Relaxed structures: I41/amd Sn(100) on Fm-3m Cu(111)

2 cells of Sn(100) on 7 of Cu(111), with [01-1] along [2-31]; the film is strained by +4.8% and −0.9% in the plane and −1.5% along its normal. The learned potential PET-MAD placed the film on the substrate, for up to three pairs of terminations. DFT then relaxed up to 6 Å on each side of the interface, with the rest of the substrate held and the rest of the film rigid, and the same atoms of each slab alone.

The interface (Cu42Sn16), relaxed in r2SCAN+rVV10:
58
Lattice="-1.262 6.5574 0 -5.0479 -4.3716 0 0 0 34.56" pbc="T T F"
Cu -5.047 -1.462 6.753
Cu -2.523 -1.462 6.753
Cu -3.785 0.724 6.753
Cu -1.261 0.724 6.753
Cu -5.047 2.91 6.753
Cu -2.523 2.91 6.753
Cu -1.261 5.095 6.753
Cu -5.048 -2.92 8.781
Cu -3.786 -0.734 8.781
Cu -1.262 -0.734 8.781
Cu -5.048 1.452 8.781
Cu -2.524 1.452 8.781
Cu -3.786 3.638 8.781
Cu -1.262 3.638 8.781
Cu -3.781 -2.184 10.813
Cu -5.043 0.002 10.813
Cu -2.519 0.002 10.813
Cu -6.305 2.188 10.813
Cu -3.781 2.188 10.813
Cu -1.257 2.188 10.813
Cu -2.519 4.374 10.813
Cu -5.043 -1.456 12.871
Cu -2.524 -1.445 12.875
Cu -3.791 0.723 12.863
Cu -1.253 0.734 12.861
Cu -5.04 2.916 12.863
Cu -2.526 2.919 12.857
Cu -1.267 5.105 12.858
Cu -5.024 -2.931 14.921
Cu -1.255 -0.722 14.934
Cu -5.058 1.445 14.905
Cu -2.525 1.445 14.878
Cu -1.264 3.643 14.895
Cu -3.781 3.655 14.912
Cu -3.787 -0.737 14.951
Cu -3.786 2.162 16.875
Cu -1.257 2.2 16.874
Cu -3.79 -2.195 17.032
Cu -5.055 -0.003 16.979
Cu -2.519 0.011 16.98
Cu -6.298 2.189 17.041
Cu -2.528 4.359 16.969
Sn -1.242 1.227 19.242
Sn -3.858 3.143 19.242
Sn -3.732 -0.629 19.306
Sn -1.354 4.985 19.304
Sn -0.672 1.846 22.118
Sn -4.42 2.518 22.114
Sn -3.076 -0.151 22.203
Sn -2.022 4.513 22.202
Sn -3.848 -0.862 25.018
Sn -1.324 1.324 25.018
Sn -3.767 3.037 25.021
Sn -1.243 5.223 25.021
Sn -3.256 -0.342 27.882
Sn -0.732 1.843 27.882
Sn -4.406 2.487 27.872
Sn -1.882 4.673 27.872

The strained slab of I41/amd Sn(100) alone (Sn16), relaxed in r2SCAN+rVV10:
16
Lattice="-1.262 6.5574 0 -5.0479 -4.3716 0 0 0 22.4" pbc="T T F"
Sn -1.551 4.945 6.693
Sn -4.135 2.704 6.759
Sn -4.214 -1.228 7.222
Sn -1.73 1.002 7.25
Sn -4.441 2.452 9.703
Sn -1.781 4.758 9.658
Sn -3.074 -0.241 9.855
Sn -0.572 2.031 9.859
Sn -3.861 -0.864 12.656
Sn -1.337 1.322 12.656
Sn -3.78 3.035 12.659
Sn -1.256 5.221 12.659
Sn -3.269 -0.345 15.519
Sn -0.745 1.841 15.519
Sn -4.419 2.485 15.51
Sn -1.895 4.671 15.51
